Relaxed structures from a DFT study of the aqueous equilibrium [In(C2H3N3)(H2O)5]³⁺ + C2H3N3 ⇌ [In(C2H3N3)2(H2O)4]³⁺ + H2O; ligand, in any protonation state: 1,2,4-triazole

They can include metastable forms and fragments. Learned potentials proposed many of the starting structures.

A dissolved species (4 C, 14 H, 1 In, 6 N and 4 O atoms, charge +3, singlet), relaxed in B3LYP-D4 in a continuum of water:
29
pbc="F F F"
In 0.074 -0.018 -0.095
C 2.657 -0.913 3.132
N 3.532 -0.07 2.514
C 2.92 0.379 1.402
N 1.721 -0.17 1.352
N 1.548 -0.985 2.439
H 2.867 -1.437 4.062
H 3.345 1.072 0.679
C -3.602 1.087 -1.877
N -3.348 0.073 -2.751
C -2.177 -0.478 -2.38
N -1.742 0.178 -1.321
N -2.634 1.166 -0.999
H -4.483 1.724 -1.92
H -1.685 -1.314 -2.871
O -0.861 -1.537 1.253
O -0.798 1.762 0.946
O 0.79 -1.669 -1.405
O 1.307 1.316 -1.375
H 4.472 0.177 2.829
H -3.93 -0.216 -3.54
H -0.237 -1.635 2.012
H -1.722 -1.28 1.627
H -1.677 1.912 0.523
H -0.959 1.641 1.898
H 1.755 -1.71 -1.524
H 0.518 -2.56 -1.12
H 1.124 1.241 -2.328
H 1.227 2.262 -1.16

A dissolved species (4 C, 16 H, 1 In, 6 N and 5 O atoms, charge +3, singlet), relaxed in B3LYP-D4 in a continuum of water:
32
pbc="F F F"
In 0.049 -0.07 0.02
C -3.704 -1.894 -0.642
N -3.294 -1.963 -1.94
C -2.064 -1.42 -1.988
N -1.746 -1.037 -0.766
N -2.774 -1.332 0.088
H -4.666 -2.258 -0.286
H -1.448 -1.317 -2.879
C 2.465 0.89 1.906
N 3.459 1.797 1.884
C 3.357 2.463 0.699
N 2.344 1.996 0.013
N 1.789 1.007 0.778
H 2.262 0.189 2.712
H 4.027 3.262 0.389
O 0.459 1.207 -1.886
O -1.097 -0.306 2.044
O -1.137 1.918 0.416
O 0.826 -1.943 1.137
O 1.282 -1.331 -1.487
H -3.815 -2.353 -2.728
H 4.156 1.95 2.615
H -0.28 1.741 -2.22
H 1.16 1.839 -1.609
H -1.289 0.531 2.497
H -1.968 -0.679 1.777
H -0.988 2.651 -0.203
H -2.102 1.807 0.464
H 0.322 -2.08 1.957
H 0.777 -2.783 0.651
H 1.516 -0.794 -2.263
H 2.12 -1.688 -1.149

A dissolved species (4 C, 14 H, 1 In, 6 N and 4 O atoms, charge +3, singlet), relaxed in B3LYP-D4 in a continuum of water:
29
pbc="F F F"
In 0.339 0.198 -0.884
C 2.359 -1.218 2.564
N 1.724 -2.397 2.314
C 0.982 -2.211 1.206
N 1.162 -0.968 0.803
N 2.029 -0.336 1.654
H 3.036 -1.054 3.401
H 0.349 -2.959 0.733
C -3.624 0.55 0.563
N -3.146 1.602 1.287
C -1.841 1.723 0.979
N -1.543 0.782 0.103
N -2.662 0.039 -0.163
H -4.655 0.203 0.599
H -1.159 2.468 1.385
O 1.545 1.832 0.029
O -0.102 1.6 -2.557
O 1.986 -0.58 -2.163
O -0.916 -1.457 -1.675
H 1.795 -3.259 2.859
H -3.673 2.188 1.937
H 2.036 1.41 0.776
H 2.212 2.235 -0.553
H 0.6 1.684 -3.225
H -0.919 1.402 -3.049
H 1.987 -0.262 -3.083
H 2.883 -0.415 -1.821
H -1.836 -1.263 -1.374
H -0.946 -1.539 -2.645

A dissolved species (4 C, 14 H, 1 In, 6 N and 4 O atoms, charge +3, singlet), relaxed in B3LYP-D4 in a continuum of water:
29
pbc="F F F"
In 0.63 0.324 -0.664
C -3.474 -0.649 -1.07
N -3.064 -1.942 -0.94
C -1.724 -1.913 -0.802
N -1.342 -0.651 -0.847
N -2.438 0.151 -1.016
H -4.511 -0.347 -1.199
H -1.08 -2.78 -0.676
C 1.276 -0.472 3.45
N 0.5 0.627 3.666
C 0.157 1.105 2.454
N 0.706 0.325 1.543
N 1.412 -0.671 2.163
H 1.708 -1.079 4.243
H -0.463 1.98 2.269
O -0.586 2.177 -0.825
O 2.442 1.606 -0.712
O 0.906 0.094 -2.857
O 1.782 -1.565 -0.423
H -3.655 -2.775 -0.947
H 0.229 1.018 4.571
H -0.337 2.777 -1.55
H -1.51 1.876 -1.003
H 3.217 1.223 -0.264
H 2.748 1.878 -1.595
H 0.157 0.402 -3.398
H 1.701 0.507 -3.238
H 2.643 -1.581 -0.876
H 1.967 -1.647 0.543

A dissolved species (4 C, 12 H, 1 In, 6 N and 3 O atoms, charge +3, singlet), relaxed in B3LYP-D4 in a continuum of water:
26
pbc="F F F"
In -0.45 -0.07 0.33
C -1.513 2.139 -3.061
N -1.535 0.928 -3.688
C -1.205 0.005 -2.769
N -0.992 0.639 -1.629
N -1.183 1.984 -1.804
H -1.739 3.084 -3.552
H -1.129 -1.067 -2.938
C 2.932 -1.955 1.918
N 3.3 -0.697 2.294
C 2.333 0.136 1.875
N 1.414 -0.597 1.269
N 1.784 -1.915 1.291
H 3.521 -2.848 2.118
H 2.314 1.216 2.012
O -2.225 -0.318 1.545
O -0.506 -2.207 -0.25
O -0.281 2.083 0.814
H -1.76 0.75 -4.669
H 4.15 -0.432 2.797
H -2.567 0.495 1.961
H -2.168 -0.988 2.251
H 0.227 -2.655 0.23
H -1.327 -2.682 -0.03
H -0.67 2.585 0.061
H -0.727 2.385 1.625

A dissolved species (4 C, 16 H, 1 In, 6 N and 5 O atoms, charge +3, singlet), relaxed in B3LYP-D4 in a continuum of water:
32
pbc="F F F"
In -0.055 -0.063 -0.097
C -0.967 1.673 -2.623
N -0.598 1.667 -1.304
C -0.614 2.951 -0.932
N -0.977 3.671 -1.989
N -1.205 2.886 -3.066
H -1.051 0.774 -3.229
H -0.376 3.352 0.05
C 1.037 -1.756 2.357
N 0.541 -1.775 1.115
C 0.507 -3.1 0.767
N 0.953 -3.877 1.727
N 1.28 -3.012 2.714
H 1.217 -0.88 2.977
H 0.153 -3.463 -0.195
O -2.162 0.05 0.931
O 0.186 1.349 1.726
O 2.186 0.677 -0.128
O -1.566 -1.333 -1.292
O 1.064 -1.018 -1.885
H -1.088 4.685 -2.042
H 1.662 -3.344 3.602
H -2.213 -0.417 1.782
H -2.482 0.951 1.109
H 1.084 1.435 2.086
H -0.386 1.153 2.486
H 2.294 1.643 -0.12
H 2.734 0.348 0.605
H -1.29 -2.219 -1.58
H -2.393 -1.452 -0.795
H 1.916 -0.568 -2.014
H 0.61 -0.989 -2.744

A dissolved species (4 C, 14 H, 1 In, 6 N and 4 O atoms, charge +3, singlet), relaxed in B3LYP-D4 in a continuum of water:
29
pbc="F F F"
In 0.075 -0.018 -0.1
C 2.652 -0.889 3.139
N 3.535 -0.066 2.506
C 2.926 0.371 1.388
N 1.722 -0.166 1.348
N 1.542 -0.962 2.449
H 2.858 -1.4 4.078
H 3.358 1.047 0.653
C -3.602 1.075 -1.885
N -3.352 0.051 -2.749
C -2.18 -0.495 -2.376
N -1.74 0.173 -1.326
N -2.63 1.164 -1.012
H -4.483 1.712 -1.932
H -1.689 -1.337 -2.86
O -0.865 -1.524 1.26
O -0.792 1.771 0.931
O 0.787 -1.678 -1.402
O 1.317 1.307 -1.383
H 4.478 0.176 2.817
H -3.938 -0.247 -3.532
H -0.245 -1.613 2.024
H -1.728 -1.265 1.626
H -1.671 1.921 0.507
H -0.957 1.653 1.883
H 1.755 -1.749 -1.482
H 0.476 -2.561 -1.136
H 1.07 1.303 -2.324
H 1.323 2.241 -1.11

A dissolved species with 12 outer waters (4 C, 40 H, 1 In, 6 N and 17 O atoms, charge +3, singlet), relaxed in B3LYP-D4 in a continuum of water:
68
pbc="F F F"
In -0.168 0.964 -0.645
C -0.655 3.55 -2.486
N -1.185 2.631 -1.623
C -2.471 2.98 -1.5
N -2.684 4.052 -2.255
N -1.548 4.429 -2.887
H 0.385 3.549 -2.802
H -3.222 2.484 -0.891
C 1.401 -0.752 1.528
N 0.861 -0.721 0.306
C 0.914 -2.013 -0.132
N 1.451 -2.82 0.76
N 1.758 -2.002 1.793
H 1.526 0.088 2.206
H 0.547 -2.338 -1.103
O -1.975 0.684 0.778
O 0.256 2.285 1.255
O 1.832 2.165 -0.847
O -1.66 -0.468 -1.692
O 0.825 0.428 -2.669
H -3.577 4.582 -2.385
H 2.097 -2.359 2.714
H -2.393 -0.209 0.707
H -1.718 0.767 1.73
H -0.162 3.182 1.178
H -0.081 1.888 2.09
H 2.58 1.602 -1.17
H 2.06 2.454 0.051
H -1.295 -1.013 -2.431
H -2.09 -1.102 -1.071
H 1.799 0.302 -2.575
H 0.484 -0.38 -3.123
O -0.534 -1.612 4.172
H 0.386 -1.888 4.369
H -0.823 -2.224 3.46
O 2.111 -2.646 4.439
H 2.041 -3.598 4.705
H 2.823 -2.269 4.977
O -1.321 -3.364 2.086
H -1.752 -4.167 2.419
H -0.516 -3.675 1.637
O -2.811 -1.861 0.341
H -3.735 -2.151 0.354
H -2.316 -2.459 0.953
O 3.468 0.383 -2.026
H 3.803 -0.362 -1.505
H 4.2 0.652 -2.638
O 0.682 -4.189 -3.002
H 1.588 -4.093 -2.667
H 0.195 -4.596 -2.267
O 1.866 -5.28 5.116
H 1.955 -5.859 4.342
H 0.991 -5.493 5.478
O -0.966 0.906 3.297
H -0.763 -0.007 3.642
H -1.487 1.348 3.984
O 5.464 1.136 -3.711
H 5.709 2.07 -3.61
H 5.223 1.047 -4.647
O -0.377 -1.78 -3.679
H 0.003 -2.668 -3.455
H -0.706 -1.836 -4.589
O -5 5.512 -2.652
H -5.754 4.982 -2.958
H -5.324 5.96 -1.854
O -0.904 4.717 0.983
H -0.563 5.387 1.596
H -0.749 5.089 0.1

A dissolved species with 12 outer waters (4 C, 38 H, 1 In, 6 N and 16 O atoms, charge +3, singlet), relaxed in B3LYP-D4 in a continuum of water:
65
pbc="F F F"
In -0.101 -0.23 0.211
C 3.36 -0.356 2.705
N 3.935 0.414 1.741
C 2.997 0.587 0.791
N 1.904 -0.051 1.163
N 2.125 -0.649 2.374
H 3.867 -0.673 3.614
H 3.125 1.154 -0.127
C -4.296 -0.799 -0.53
N -3.928 -0.478 -1.798
C -2.599 -0.273 -1.762
N -2.178 -0.462 -0.523
N -3.249 -0.793 0.259
H -5.317 -1.024 -0.227
H -1.979 -0.001 -2.612
O -0.396 -1.643 1.941
O -0.637 1.554 1.403
O 0.491 -1.949 -1.051
O 0.422 1.124 -1.429
H 4.914 0.791 1.733
H -4.552 -0.407 -2.641
H 0.376 -1.502 2.535
H -1.243 -1.525 2.46
H -1.599 1.836 1.429
H -0.367 1.471 2.369
H 1.485 -1.986 -1.197
H 0.221 -2.805 -0.61
H 1.092 0.799 -2.103
H 0.73 1.999 -1.071
O -0.094 1.345 3.975
H -1.034 1.221 4.251
H 0.341 0.494 4.136
O -3.159 2.29 1.766
H -3.183 1.976 2.701
H -3.248 3.254 1.818
O 2.046 0.113 -3.249
H 1.366 -0.459 -3.678
H 2.414 0.708 -3.946
O 6.52 1.364 1.78
H 6.594 2.33 1.712
H 7.076 1.025 1.06
O 3.071 1.77 -5.184
H 4.041 1.787 -5.208
H 2.814 2.699 -5.066
O -2.818 -1.297 2.922
H -3.113 -1.136 1.981
H -3.279 -2.095 3.222
O 3.079 -1.779 -1.582
H 2.908 -1.072 -2.251
H 3.441 -2.524 -2.085
O -0.274 -4.013 0.441
H -0.432 -3.355 1.151
H -1.146 -4.383 0.234
O -2.82 1.072 4.225
H -2.925 0.154 3.868
H -3.379 1.124 5.015
O -0.051 -1.582 -3.805
H 0.137 -2.403 -4.284
H 0.004 -1.823 -2.856
O -5.618 -0.313 -3.959
H -5.374 -0.896 -4.696
H -5.665 0.573 -4.353
O 0.926 3.374 -0.05
H 1.825 3.434 0.307
H 0.41 2.9 0.639
